Relaxed structures from a DFT study of these cases:
- a single W adatom on Si(111), with one CH3 on each top Si atom
- a 2-atom W cluster on Si(111), with one CH3 on each top Si atom
- a 3-atom W cluster on Si(111), with one CH3 on each top Si atom
- a 4-atom W cluster on Si(111), with one CH3 on each top Si atom
- a 5-atom W cluster on Si(111), with one CH3 on each top Si atom
- a 6-atom W cluster on Si(111), with one CH3 on each top Si atom

They can include metastable forms and reference structures, such as a clean host or a free molecule. Learned potentials proposed many of the starting structures, and made any amorphous part.

A slab (C9H36Si54W4), relaxed in rev-vdW-DF2 with the first 27 atoms held:
103
Lattice="11.531 0 0 -5.7655 9.9861 0 0 0 29.4" pbc="T T F"
H 1.919 1.111 2
H 5.762 1.111 2
H 9.606 1.111 2
H -0.003 4.44 2
H 3.841 4.44 2
H 7.684 4.44 2
H -1.925 7.769 2
H 1.919 7.769 2
H 5.762 7.769 2
Si 1.919 1.111 3.496
Si 5.762 1.111 3.496
Si 9.606 1.111 3.496
Si -0.003 4.44 3.496
Si 3.841 4.44 3.496
Si 7.684 4.44 3.496
Si -1.925 7.769 3.496
Si 1.919 7.769 3.496
Si 5.762 7.769 3.496
Si 3.841 0.002 4.28
Si 7.684 0.002 4.28
Si 11.528 0.002 4.28
Si 1.919 3.33 4.28
Si 5.762 3.33 4.28
Si 9.606 3.33 4.28
Si -0.003 6.659 4.28
Si 3.841 6.659 4.28
Si 7.684 6.659 4.28
Si 3.839 0.002 6.637
Si 7.685 0 6.637
Si 11.528 0.002 6.637
Si 1.918 3.332 6.636
Si 5.762 3.331 6.638
Si 9.608 3.328 6.637
Si -3.846 6.66 6.636
Si 0.001 6.656 6.631
Si 3.84 6.66 6.636
Si -0.001 2.22 7.432
Si 3.839 2.222 7.426
Si 7.684 2.22 7.431
Si -1.921 5.549 7.421
Si 1.92 5.55 7.431
Si 5.762 5.551 7.426
Si -3.848 8.879 7.431
Si -0.004 8.873 7.419
Si 3.841 8.878 7.432
Si -0.003 2.22 9.79
Si 3.827 2.229 9.782
Si 7.693 2.215 9.792
Si 1.921 5.549 9.789
Si -1.91 5.552 9.776
Si 5.753 5.558 9.781
Si -3.85 8.88 9.789
Si -0.002 8.859 9.774
Si 3.841 8.879 9.789
Si 5.751 1.099 10.531
Si 7.688 4.451 10.539
Si 1.917 1.111 10.593
Si 9.613 1.107 10.596
Si 0.003 4.437 10.59
Si 3.842 4.443 10.589
Si -1.93 7.767 10.58
Si 1.923 7.768 10.59
Si 5.761 7.772 10.591
C 5.736 1.048 12.464
C 1.932 1.111 12.508
C 9.627 1.112 12.506
C 0.012 4.438 12.503
C 3.843 4.462 12.497
C 7.725 4.474 12.47
C -1.933 7.752 12.497
C 1.912 7.781 12.504
C 5.759 7.772 12.506
H 6.377 0.222 12.811
H 4.7 0.914 12.818
H 6.14 2.022 12.838
H 8.37 3.652 12.829
H 6.691 4.338 12.85
H 8.122 5.437 12.828
H 2.521 0.269 12.899
H 10.248 0.292 12.897
H 0.913 1.018 12.912
H 8.622 0.994 12.94
H 2.366 2.04 12.906
H 10.036 2.052 12.904
H 0.668 3.646 12.892
H 4.495 3.688 12.935
H -0.993 4.264 12.914
H 2.834 4.296 12.9
H 0.377 5.397 12.897
H 4.199 5.428 12.885
H -1.312 6.934 12.89
H 6.363 6.946 12.909
H 2.541 6.975 12.908
H -2.954 7.625 12.887
H 0.895 7.636 12.896
H 4.74 7.66 12.902
H -1.541 8.694 12.905
H 2.296 8.732 12.901
H 6.17 8.713 12.9
W 6.013 1.715 15.11
W 7.294 3.921 15.216
W 7.734 2.126 16.668
W 5.532 3.409 16.684

A slab (C9H36Si54W5), relaxed in r2SCAN+rVV10 with the first 27 atoms held:
104
Lattice="11.531 0 0 -5.7655 9.9861 0 0 0 29.4" pbc="T T F"
H 1.919 1.111 2
H 5.762 1.111 2
H 9.606 1.111 2
H -0.003 4.44 2
H 3.841 4.44 2
H 7.684 4.44 2
H -1.925 7.769 2
H 1.919 7.769 2
H 5.762 7.769 2
Si 1.919 1.111 3.496
Si 5.762 1.111 3.496
Si 9.606 1.111 3.496
Si -0.003 4.44 3.496
Si 3.841 4.44 3.496
Si 7.684 4.44 3.496
Si -1.925 7.769 3.496
Si 1.919 7.769 3.496
Si 5.762 7.769 3.496
Si 3.841 0.002 4.28
Si 7.684 0.002 4.28
Si 11.528 0.002 4.28
Si 1.919 3.33 4.28
Si 5.762 3.33 4.28
Si 9.606 3.33 4.28
Si -0.003 6.659 4.28
Si 3.841 6.659 4.28
Si 7.684 6.659 4.28
Si 3.835 0.003 6.633
Si 7.682 0.002 6.633
Si 11.525 0.003 6.634
Si -1.923 3.333 6.631
Si 1.913 3.336 6.63
Si 5.761 3.335 6.633
Si -0.006 6.655 6.63
Si 3.838 6.661 6.633
Si 7.681 6.66 6.634
Si -0.006 2.223 7.428
Si 3.832 2.228 7.416
Si 7.684 2.225 7.419
Si -1.931 5.552 7.429
Si 1.914 5.554 7.43
Si 5.757 5.554 7.43
Si -3.853 8.88 7.429
Si -0.01 8.875 7.417
Si 3.836 8.88 7.429
Si -0.004 2.23 9.781
Si 3.816 2.242 9.767
Si 7.704 2.241 9.771
Si -1.928 5.553 9.782
Si 1.914 5.555 9.783
Si 5.758 5.557 9.783
Si -3.854 8.881 9.783
Si -0.01 8.853 9.768
Si 3.836 8.881 9.782
Si 5.755 1.115 10.464
Si 1.91 1.113 10.583
Si 9.609 1.113 10.58
Si -0.009 4.447 10.586
Si 3.835 4.455 10.59
Si 7.676 4.454 10.589
Si -1.94 7.77 10.589
Si 1.916 7.773 10.589
Si 5.754 7.775 10.586
C 5.716 1.098 12.394
C 1.918 1.116 12.489
C 9.625 1.116 12.484
C -0.015 4.442 12.489
C 7.671 4.438 12.49
C 3.81 4.471 12.491
C -1.95 7.746 12.491
C 1.897 7.779 12.491
C 5.748 7.775 12.49
H 6.384 0.276 12.728
H 4.672 0.922 12.698
H 6.077 2.097 12.733
H 2.504 0.283 12.885
H 10.262 0.317 12.865
H 0.904 1.022 12.881
H 8.628 0.967 12.906
H 2.346 2.04 12.883
H 10.003 2.066 12.868
H 0.596 3.626 12.877
H 8.273 3.618 12.885
H 4.437 3.694 12.933
H -1.028 4.32 12.878
H 2.798 4.327 12.87
H 6.664 4.321 12.896
H 0.385 5.377 12.884
H 4.174 5.428 12.871
H 8.078 5.369 12.889
H -1.331 6.934 12.874
H 2.497 6.959 12.889
H 6.345 6.95 12.884
H -2.964 7.599 12.868
H 0.885 7.67 12.884
H 4.733 7.67 12.879
H -1.572 8.673 12.927
H 2.303 8.708 12.898
H 6.163 8.706 12.88
W 5.851 1.167 14.74
W 7.686 1.289 16.217
W 4.212 1.185 16.442
W 5.953 2.626 17.061
W 0.277 9.914 17.186

A slab (C9H36Si54W5), relaxed in r2SCAN+rVV10 with the first 27 atoms held:
104
Lattice="11.531 0 0 -5.7655 9.9861 0 0 0 29.4" pbc="T T F"
H 1.919 1.111 2
H 5.762 1.111 2
H 9.606 1.111 2
H -0.003 4.44 2
H 3.841 4.44 2
H 7.684 4.44 2
H -1.925 7.769 2
H 1.919 7.769 2
H 5.762 7.769 2
Si 1.919 1.111 3.496
Si 5.762 1.111 3.496
Si 9.606 1.111 3.496
Si -0.003 4.44 3.496
Si 3.841 4.44 3.496
Si 7.684 4.44 3.496
Si -1.925 7.769 3.496
Si 1.919 7.769 3.496
Si 5.762 7.769 3.496
Si 3.841 0.002 4.28
Si 7.684 0.002 4.28
Si 11.528 0.002 4.28
Si 1.919 3.33 4.28
Si 5.762 3.33 4.28
Si 9.606 3.33 4.28
Si -0.003 6.659 4.28
Si 3.841 6.659 4.28
Si 7.684 6.659 4.28
Si 3.838 0.003 6.633
Si 11.525 0.004 6.634
Si 1.916 3.332 6.633
Si 5.757 3.331 6.633
Si 9.605 3.33 6.633
Si 0 6.662 6.63
Si 3.835 6.663 6.631
Si 7.683 6.663 6.633
Si 1.915 9.984 6.63
Si -0.007 2.224 7.43
Si 3.834 2.223 7.43
Si 7.677 2.218 7.417
Si -1.924 5.554 7.416
Si 1.915 5.552 7.429
Si 5.755 5.555 7.419
Si -3.852 8.883 7.428
Si -0.009 8.88 7.429
Si 3.836 8.882 7.428
Si -0.006 2.228 9.783
Si 3.834 2.227 9.783
Si 7.675 2.199 9.767
Si -1.904 5.569 9.767
Si 1.915 5.556 9.783
Si 5.734 5.569 9.77
Si -3.85 8.888 9.781
Si -0.006 8.882 9.782
Si 3.833 8.883 9.781
Si 7.678 4.447 10.464
Si 1.911 1.119 10.586
Si 5.746 1.113 10.587
Si 9.603 1.117 10.582
Si -0.004 4.443 10.59
Si 3.829 4.442 10.59
Si -1.934 7.781 10.586
Si 1.911 7.774 10.585
Si 5.756 7.785 10.583
C 7.703 4.44 12.394
C 1.906 1.114 12.491
C 5.735 1.088 12.488
C 9.586 1.121 12.487
C 0.019 4.446 12.492
C 3.837 4.447 12.492
C -1.942 7.762 12.489
C 1.907 7.772 12.489
C 5.739 7.796 12.486
H 8.375 3.62 12.699
H 6.657 4.264 12.742
H 8.084 5.427 12.72
H 2.497 0.283 12.88
H 6.366 0.283 12.871
H 10.179 0.293 12.882
H 4.724 0.926 12.866
H 0.891 1.017 12.879
H 8.569 1.019 12.873
H 2.329 2.04 12.885
H 6.095 2.02 12.928
H 10.001 2.046 12.892
H 0.657 3.644 12.868
H 4.436 3.63 12.899
H -0.971 4.303 12.931
H 2.825 4.34 12.887
H 0.408 5.39 12.877
H 4.25 5.377 12.889
H -1.354 6.932 12.886
H 2.524 6.962 12.88
H 6.359 7.003 12.91
H 0.896 7.643 12.879
H -2.954 7.662 12.886
H 4.727 7.657 12.87
H -1.522 8.685 12.891
H 2.299 8.713 12.879
H 6.118 8.746 12.867
W 7.625 4.433 14.744
W 8.132 2.768 16.338
W 7.024 6.07 16.336
W 6.269 3.981 17.085
W -2.702 4.839 17.183

A slab (C9H36Si54W5, net moment 2 μB), relaxed in r2SCAN+rVV10 with the first 27 atoms held:
104
Lattice="11.531 0 0 -5.7655 9.9861 0 0 0 29.4" pbc="T T F"
H 1.919 1.111 2
H 5.762 1.111 2
H 9.606 1.111 2
H -0.003 4.44 2
H 3.841 4.44 2
H 7.684 4.44 2
H -1.925 7.769 2
H 1.919 7.769 2
H 5.762 7.769 2
Si 1.919 1.111 3.496
Si 5.762 1.111 3.496
Si 9.606 1.111 3.496
Si -0.003 4.44 3.496
Si 3.841 4.44 3.496
Si 7.684 4.44 3.496
Si -1.925 7.769 3.496
Si 1.919 7.769 3.496
Si 5.762 7.769 3.496
Si 3.841 0.002 4.28
Si 7.684 0.002 4.28
Si 11.528 0.002 4.28
Si 1.919 3.33 4.28
Si 5.762 3.33 4.28
Si 9.606 3.33 4.28
Si -0.003 6.659 4.28
Si 3.841 6.659 4.28
Si 7.684 6.659 4.28
Si 3.841 0.003 6.631
Si 7.684 0.001 6.628
Si 11.526 0.003 6.628
Si 1.92 3.329 6.632
Si 5.761 3.325 6.631
Si 9.605 3.332 6.626
Si -3.841 6.658 6.62
Si -0.004 6.661 6.626
Si 3.842 6.661 6.628
Si -0.006 2.223 7.41
Si 3.838 2.219 7.429
Si 7.687 2.22 7.412
Si 5.769 5.549 7.393
Si -1.923 5.55 7.412
Si 1.917 5.552 7.406
Si -3.848 8.874 7.4
Si -0.003 8.878 7.412
Si 3.84 8.879 7.414
Si 5.792 5.56 9.737
Si -3.844 8.855 9.744
Si -0.016 2.224 9.758
Si 3.842 2.207 9.792
Si 7.685 2.22 9.759
Si -1.922 5.55 9.76
Si 1.899 5.566 9.755
Si -0.004 8.878 9.76
Si 3.839 8.88 9.764
Si 1.894 1.084 10.516
Si 3.851 4.467 10.469
Si 5.777 1.103 10.565
Si 9.602 1.11 10.562
Si -0.006 4.44 10.561
Si 7.694 4.434 10.558
Si -1.921 7.767 10.558
Si 1.917 7.778 10.563
Si 5.76 7.768 10.551
C 1.803 1.028 12.427
C 3.907 4.565 12.399
C 5.824 1.077 12.462
C 9.614 1.109 12.468
C 7.714 4.435 12.461
C -0.029 4.484 12.459
C 5.759 7.737 12.459
C -1.946 7.794 12.461
C 1.911 7.787 12.467
H 4.533 3.684 12.711
H 2.841 4.495 12.738
H 4.365 5.505 12.719
H 6.423 0.24 12.825
H 2.521 0.302 12.827
H 0.792 0.78 12.754
H 2.055 2.052 12.776
H 8.357 3.636 12.837
H -1.038 4.322 12.841
H 8.098 5.38 12.849
H 0.31 5.454 12.829
H 6.331 6.889 12.842
H -2.962 7.673 12.841
H -1.553 8.736 12.848
H 10.162 0.248 12.856
H 4.827 0.984 12.903
H 8.601 1.063 12.868
H 6.251 1.994 12.872
H 10.088 2.011 12.862
H 0.62 3.732 12.916
H 6.723 4.276 12.891
H -1.34 6.987 12.877
H 2.489 6.961 12.885
H 0.895 7.703 12.857
H 4.743 7.665 12.852
H 6.203 8.644 12.872
H 2.337 8.715 12.852
W 3.617 3.824 14.615
W 2.491 1.861 14.956
W 4.14 2.039 16.778
W 4.233 4.46 16.791
W 2.172 3.224 17.001

A slab (C9H36Si54W5, net moment 2 μB), relaxed in r2SCAN+rVV10 with the first 27 atoms held:
104
Lattice="11.531 0 0 -5.7655 9.9861 0 0 0 29.4" pbc="T T F"
H 1.919 1.111 2
H 5.762 1.111 2
H 9.606 1.111 2
H -0.003 4.44 2
H 3.841 4.44 2
H 7.684 4.44 2
H -1.925 7.769 2
H 1.919 7.769 2
H 5.762 7.769 2
Si 1.919 1.111 3.496
Si 5.762 1.111 3.496
Si 9.606 1.111 3.496
Si -0.003 4.44 3.496
Si 3.841 4.44 3.496
Si 7.684 4.44 3.496
Si -1.925 7.769 3.496
Si 1.919 7.769 3.496
Si 5.762 7.769 3.496
Si 3.841 0.002 4.28
Si 7.684 0.002 4.28
Si 11.528 0.002 4.28
Si 1.919 3.33 4.28
Si 5.762 3.33 4.28
Si 9.606 3.33 4.28
Si -0.003 6.659 4.28
Si 3.841 6.659 4.28
Si 7.684 6.659 4.28
Si 3.841 0.001 6.627
Si 7.685 0.001 6.625
Si 11.527 0.001 6.624
Si 1.921 3.328 6.626
Si 5.76 3.33 6.626
Si 9.606 3.331 6.631
Si -3.84 6.658 6.632
Si -0.006 6.657 6.631
Si 3.843 6.661 6.619
Si -0.002 2.22 7.407
Si 3.841 2.219 7.412
Si 7.682 2.221 7.407
Si -1.924 5.544 7.436
Si 1.924 5.55 7.395
Si 5.763 5.552 7.4
Si -3.848 8.88 7.405
Si -0.001 8.878 7.405
Si 3.84 8.875 7.402
Si 1.942 5.561 9.738
Si 5.75 5.561 9.746
Si -3.848 8.88 9.75
Si 3.841 8.873 9.747
Si 0.002 2.206 9.756
Si 3.841 2.218 9.762
Si 7.68 2.208 9.755
Si -1.919 5.551 9.803
Si 0.002 8.879 9.75
Si 9.604 1.101 10.533
Si 0.04 4.432 10.514
Si 3.845 4.436 10.55
Si 7.659 4.434 10.522
Si -1.923 7.788 10.542
Si 1.92 7.771 10.548
Si 5.764 7.776 10.55
Si 1.923 1.107 10.557
Si 5.759 1.106 10.556
C 9.576 1.064 12.426
C 0.174 4.41 12.434
C 7.515 4.425 12.448
C -1.93 7.84 12.437
C 1.915 1.114 12.464
C 5.755 1.093 12.462
C 3.859 4.442 12.457
C 1.914 7.746 12.453
C 5.755 7.793 12.454
H 0.797 3.569 12.749
H 6.471 4.314 12.743
H 6.325 0.248 12.85
H 10.231 0.284 12.82
H 8.568 0.869 12.797
H 4.737 1.013 12.848
H 4.431 3.598 12.847
H 8.128 3.571 12.804
H -0.904 4.285 12.759
H 0.591 5.363 12.78
H 4.302 5.36 12.848
H 7.928 5.386 12.807
H 2.532 6.933 12.838
H 0.903 7.614 12.846
H -2.94 7.732 12.837
H 4.744 7.658 12.843
H 6.133 8.744 12.833
H -1.524 8.783 12.807
H 2.459 0.256 12.862
H 0.897 1.075 12.859
H 2.39 2.015 12.856
H 6.194 2.003 12.874
H 9.892 2.012 12.872
H 2.851 4.365 12.865
H -1.339 7.031 12.872
H 6.381 7.004 12.874
H 2.306 8.679 12.86
W -0.738 4.442 14.804
W 8.484 4.446 14.835
W 9.668 2.655 16.038
W -1.893 6.272 15.98
W -1.87 4.487 17.421

A slab (C9H36Si54W5, net moment 1.9 μB), relaxed in PBEsol with the first 27 atoms held:
104
Lattice="11.531 0 0 -5.7655 9.9861 0 0 0 29.4" pbc="T T F"
H 1.919 1.111 2
H 5.762 1.111 2
H 9.606 1.111 2
H -0.003 4.44 2
H 3.841 4.44 2
H 7.684 4.44 2
H -1.925 7.769 2
H 1.919 7.769 2
H 5.762 7.769 2
Si 1.919 1.111 3.496
Si 5.762 1.111 3.496
Si 9.606 1.111 3.496
Si -0.003 4.44 3.496
Si 3.841 4.44 3.496
Si 7.684 4.44 3.496
Si -1.925 7.769 3.496
Si 1.919 7.769 3.496
Si 5.762 7.769 3.496
Si 3.841 0.002 4.28
Si 7.684 0.002 4.28
Si 11.528 0.002 4.28
Si 1.919 3.33 4.28
Si 5.762 3.33 4.28
Si 9.606 3.33 4.28
Si -0.003 6.659 4.28
Si 3.841 6.659 4.28
Si 7.684 6.659 4.28
Si 3.841 0.004 6.628
Si 7.684 0.002 6.624
Si 11.525 0.004 6.624
Si 1.922 3.329 6.63
Si 5.761 3.323 6.628
Si 9.605 3.333 6.622
Si -3.84 6.657 6.617
Si -0.003 6.661 6.623
Si 3.842 6.661 6.625
Si -0.005 2.225 7.4
Si 3.839 2.22 7.428
Si 7.687 2.22 7.401
Si 5.769 5.548 7.384
Si -1.922 5.551 7.403
Si 1.919 5.551 7.398
Si -3.849 8.874 7.387
Si -0.003 8.878 7.401
Si 3.84 8.879 7.402
Si -0.019 2.225 9.746
Si 7.684 2.219 9.745
Si -1.921 5.548 9.748
Si 1.898 5.567 9.745
Si 5.794 5.559 9.726
Si -3.844 8.847 9.729
Si -0.005 8.878 9.745
Si 3.838 8.88 9.748
Si 3.844 2.207 9.792
Si 1.891 1.079 10.492
Si 9.601 1.109 10.545
Si 7.695 4.432 10.544
Si 3.851 4.471 10.461
Si -1.92 7.765 10.541
Si 1.917 7.78 10.547
Si 5.757 7.767 10.533
Si 5.781 1.1 10.556
Si -0.006 4.439 10.55
C 1.785 1.03 12.409
C 7.725 4.433 12.446
C -0.037 4.504 12.448
C 3.918 4.591 12.398
C 5.755 7.737 12.441
C -1.953 7.801 12.445
C 5.851 1.068 12.453
C 9.613 1.105 12.451
C 1.91 7.794 12.451
H 0.772 0.733 12.727
H 1.985 2.095 12.721
H 4.566 3.695 12.703
H 2.83 4.529 12.732
H 4.383 5.547 12.695
H 6.473 0.229 12.802
H 10.182 0.246 12.84
H 2.55 0.332 12.813
H 8.589 1.037 12.85
H 10.071 2.025 12.848
H 8.415 3.658 12.815
H -1.046 4.28 12.83
H 8.071 5.404 12.834
H 0.234 5.513 12.798
H 6.353 6.895 12.826
H -2.974 7.636 12.822
H 4.73 7.64 12.833
H 0.886 7.683 12.842
H 2.315 8.745 12.833
H -1.6 8.772 12.829
H 4.854 0.966 12.918
H 6.278 1.999 12.859
H 0.668 3.805 12.934
H 6.737 4.223 12.888
H -1.307 7.018 12.869
H 2.516 6.978 12.875
H 6.179 8.662 12.858
W 3.606 3.792 14.526
W 2.49 1.808 14.778
W 4.117 1.936 16.651
W 4.194 4.351 16.743
W 2.142 3.082 16.886

A slab (C9H36Si54W5, net moment 1.9 μB), relaxed in rev-vdW-DF2 with the first 27 atoms held:
104
Lattice="11.531 0 0 -5.7655 9.9861 0 0 0 29.4" pbc="T T F"
H 1.919 1.111 2
H 5.762 1.111 2
H 9.606 1.111 2
H -0.003 4.44 2
H 3.841 4.44 2
H 7.684 4.44 2
H -1.925 7.769 2
H 1.919 7.769 2
H 5.762 7.769 2
Si 1.919 1.111 3.496
Si 5.762 1.111 3.496
Si 9.606 1.111 3.496
Si -0.003 4.44 3.496
Si 3.841 4.44 3.496
Si 7.684 4.44 3.496
Si -1.925 7.769 3.496
Si 1.919 7.769 3.496
Si 5.762 7.769 3.496
Si 3.841 0.002 4.28
Si 7.684 0.002 4.28
Si 11.528 0.002 4.28
Si 1.919 3.33 4.28
Si 5.762 3.33 4.28
Si 9.606 3.33 4.28
Si -0.003 6.659 4.28
Si 3.841 6.659 4.28
Si 7.684 6.659 4.28
Si 3.841 0.003 6.639
Si 7.684 0.001 6.636
Si 11.526 0.003 6.636
Si 1.92 3.329 6.64
Si 5.761 3.325 6.639
Si 9.605 3.332 6.634
Si -3.84 6.657 6.628
Si -0.005 6.661 6.633
Si 3.842 6.661 6.636
Si -0.006 2.223 7.425
Si 3.838 2.22 7.444
Si 7.687 2.22 7.427
Si -1.923 5.55 7.428
Si 5.769 5.549 7.41
Si 1.917 5.552 7.42
Si -3.848 8.874 7.415
Si -0.003 8.878 7.427
Si 3.84 8.879 7.429
Si -0.016 2.224 9.781
Si 3.843 2.206 9.815
Si 7.685 2.219 9.782
Si -1.922 5.549 9.784
Si 1.899 5.566 9.777
Si 5.793 5.56 9.761
Si -3.844 8.856 9.767
Si -0.005 8.878 9.782
Si 3.839 8.88 9.787
Si 1.896 1.086 10.545
Si 3.849 4.466 10.497
Si 5.777 1.103 10.593
Si 9.603 1.11 10.59
Si -0.006 4.439 10.588
Si 7.694 4.434 10.586
Si -1.922 7.767 10.585
Si 1.917 7.778 10.59
Si 5.76 7.769 10.579
C 3.902 4.574 12.44
C 1.811 1.023 12.466
C 5.817 1.078 12.5
C 9.612 1.11 12.507
C 7.714 4.433 12.499
C -0.024 4.481 12.496
C 5.759 7.739 12.497
C -1.946 7.792 12.499
C 1.911 7.788 12.505
H 4.357 5.529 12.746
H 0.796 0.756 12.794
H 2.053 2.05 12.833
H 4.539 3.693 12.762
H 2.828 4.503 12.778
H 6.434 0.246 12.869
H 2.541 0.294 12.861
H 10.176 0.251 12.899
H 4.812 0.967 12.937
H 8.59 1.048 12.907
H 6.231 2.01 12.913
H 10.074 2.026 12.903
H 8.382 3.646 12.877
H 6.719 4.245 12.93
H -1.034 4.285 12.884
H 8.073 5.395 12.892
H 0.288 5.467 12.869
H 6.346 6.893 12.883
H -1.316 6.993 12.916
H 2.511 6.968 12.924
H -2.966 7.646 12.883
H 0.89 7.682 12.898
H 4.736 7.653 12.892
H 2.322 8.732 12.891
H 6.193 8.659 12.912
H -1.571 8.75 12.889
H 0.654 3.741 12.952
W 3.623 3.848 14.67
W 2.509 1.867 15.059
W 4.27 4.53 16.838
W 4.19 2.09 16.874
W 2.205 3.252 17.104

A slab (C9H36Si54W6, net moment 2 μB), relaxed in r2SCAN+rVV10 with the first 27 atoms held:
105
Lattice="11.531 0 0 -5.7655 9.9861 0 0 0 29.4" pbc="T T F"
H 1.919 1.111 2
H 5.762 1.111 2
H 9.606 1.111 2
H -0.003 4.44 2
H 3.841 4.44 2
H 7.684 4.44 2
H -1.925 7.769 2
H 1.919 7.769 2
H 5.762 7.769 2
Si 1.919 1.111 3.496
Si 5.762 1.111 3.496
Si 9.606 1.111 3.496
Si -0.003 4.44 3.496
Si 3.841 4.44 3.496
Si 7.684 4.44 3.496
Si -1.925 7.769 3.496
Si 1.919 7.769 3.496
Si 5.762 7.769 3.496
Si 3.841 0.002 4.28
Si 7.684 0.002 4.28
Si 11.528 0.002 4.28
Si 1.919 3.33 4.28
Si 5.762 3.33 4.28
Si 9.606 3.33 4.28
Si -0.003 6.659 4.28
Si 3.841 6.659 4.28
Si 7.684 6.659 4.28
Si -0.004 0.006 6.633
Si 3.842 0.001 6.625
Si 7.677 0.001 6.625
Si 1.912 3.333 6.633
Si 5.756 3.341 6.641
Si 9.602 3.329 6.633
Si -0.005 6.665 6.625
Si 3.846 6.659 6.641
Si 7.675 6.655 6.641
Si -0.01 2.224 7.431
Si 3.832 2.218 7.413
Si 7.674 2.219 7.413
Si -1.925 5.554 7.412
Si 1.911 5.558 7.413
Si -3.846 8.881 7.414
Si -0.008 8.881 7.423
Si 3.833 8.886 7.412
Si 5.757 5.553 7.48
Si -0.012 2.228 9.787
Si 3.83 2.203 9.76
Si 7.669 2.203 9.761
Si -1.914 5.566 9.759
Si 1.894 5.572 9.761
Si -3.829 8.893 9.763
Si -0.009 8.884 9.776
Si 3.818 8.898 9.76
Si 5.754 5.556 9.867
Si 3.785 4.42 10.537
Si 7.718 4.42 10.536
Si 5.756 7.829 10.539
Si 1.906 1.115 10.585
Si 5.745 1.112 10.586
Si 9.592 1.122 10.584
Si -0.009 4.449 10.583
Si -1.926 7.774 10.585
Si 1.91 7.784 10.585
C 3.593 4.316 12.439
C 7.9 4.308 12.438
C 5.747 8.038 12.442
C 1.9 1.069 12.494
C 5.694 1.093 12.483
C 9.549 1.14 12.492
C 0.021 4.466 12.492
C -1.894 7.739 12.484
C 1.91 7.828 12.483
H 8.655 3.569 12.702
H 2.575 4.031 12.701
H 6 9.063 12.711
H 4.685 0.869 12.834
H 4.316 3.561 12.795
H 6.902 3.981 12.83
H 3.808 5.342 12.832
H 8.191 5.312 12.794
H -1.205 6.969 12.837
H 6.533 7.342 12.836
H 4.733 7.779 12.792
H 2.225 8.811 12.839
H 2.372 0.158 12.867
H 10.009 0.248 12.917
H 6.357 0.326 12.889
H 0.881 1.101 12.884
H 8.523 1.187 12.864
H 2.438 1.914 12.924
H 5.982 2.046 12.937
H 10.087 2.004 12.888
H 0.503 3.567 12.883
H -0.982 4.507 12.916
H 0.571 5.33 12.87
H 2.585 7.096 12.937
H -2.868 7.522 12.933
H 0.912 7.643 12.883
H -1.553 8.691 12.891
W 4.597 4.77 14.742
W 7.002 4.945 14.739
W 5.647 6.938 14.745
W 6.224 4.236 16.939
W 4.38 5.796 16.944
W 6.653 6.61 16.944

A slab (C9H36Si54W6), relaxed in r2SCAN+rVV10 with the first 27 atoms held:
105
Lattice="11.531 0 0 -5.7655 9.9861 0 0 0 29.4" pbc="T T F"
H 1.919 1.111 2
H 5.762 1.111 2
H 9.606 1.111 2
H -0.003 4.44 2
H 3.841 4.44 2
H 7.684 4.44 2
H -1.925 7.769 2
H 1.919 7.769 2
H 5.762 7.769 2
Si 1.919 1.111 3.496
Si 5.762 1.111 3.496
Si 9.606 1.111 3.496
Si -0.003 4.44 3.496
Si 3.841 4.44 3.496
Si 7.684 4.44 3.496
Si -1.925 7.769 3.496
Si 1.919 7.769 3.496
Si 5.762 7.769 3.496
Si 3.841 0.002 4.28
Si 7.684 0.002 4.28
Si 11.528 0.002 4.28
Si 1.919 3.33 4.28
Si 5.762 3.33 4.28
Si 9.606 3.33 4.28
Si -0.003 6.659 4.28
Si 3.841 6.659 4.28
Si 7.684 6.659 4.28
Si -0.005 0.008 6.629
Si 3.843 0.002 6.637
Si 1.918 3.33 6.631
Si 5.76 3.332 6.633
Si 9.604 3.33 6.625
Si -0.004 6.661 6.636
Si 3.838 6.66 6.633
Si 7.679 6.663 6.633
Si 1.916 9.984 6.635
Si -0.009 2.228 7.422
Si 3.837 2.223 7.427
Si 7.682 2.222 7.415
Si -1.933 5.548 7.414
Si 1.915 5.548 7.424
Si 5.757 5.552 7.429
Si -3.853 8.886 7.422
Si -0.007 8.879 7.447
Si 3.842 8.882 7.421
Si -0.01 2.232 9.772
Si 3.827 2.229 9.78
Si 7.698 2.228 9.765
Si -1.93 5.529 9.764
Si 1.917 5.549 9.774
Si 5.756 5.556 9.783
Si -3.864 8.895 9.773
Si 0.005 8.873 9.814
Si 3.843 8.883 9.769
Si 5.767 1.134 10.545
Si -1.952 7.752 10.523
Si 1.901 1.129 10.579
Si 9.607 1.111 10.579
Si -0.007 4.449 10.583
Si 3.835 4.446 10.586
Si 7.672 4.44 10.578
Si 1.94 7.761 10.582
Si 5.758 7.775 10.584
C -2.059 7.721 12.434
C 9.615 1.105 12.482
C 1.847 1.207 12.47
C 5.819 1.19 12.465
C 3.828 4.446 12.491
C 7.661 4.394 12.485
C -0.05 4.489 12.485
C 2.02 7.732 12.474
C 5.777 7.774 12.491
H -3.029 7.322 12.743
H -1.983 8.795 12.742
H 6.427 0.318 12.797
H 0.839 1.016 12.841
H 4.765 1.101 12.83
H 6.263 2.127 12.809
H 2.145 2.2 12.811
H 2.632 6.897 12.819
H -1.226 7.116 12.836
H 10.262 0.312 12.86
H 8.618 0.936 12.893
H 9.985 2.054 12.874
H 8.233 3.543 12.857
H 4.388 3.599 12.895
H 0.567 3.698 12.912
H 6.641 4.311 12.866
H -1.069 4.354 12.854
H 2.81 4.383 12.879
H 8.098 5.295 12.916
H 0.319 5.444 12.868
H 4.278 5.361 12.881
H 6.327 6.912 12.874
H 1.036 7.646 12.945
H 4.764 7.724 12.893
H 2.455 8.653 12.867
H 6.253 8.674 12.883
H 2.521 0.502 12.968
W 5.405 0.35 14.782
W -1.556 8.398 14.785
W 0.508 8.394 16.411
W 3.392 0.293 16.481
W 5.606 0.506 17.272
W -1.665 8.17 17.288
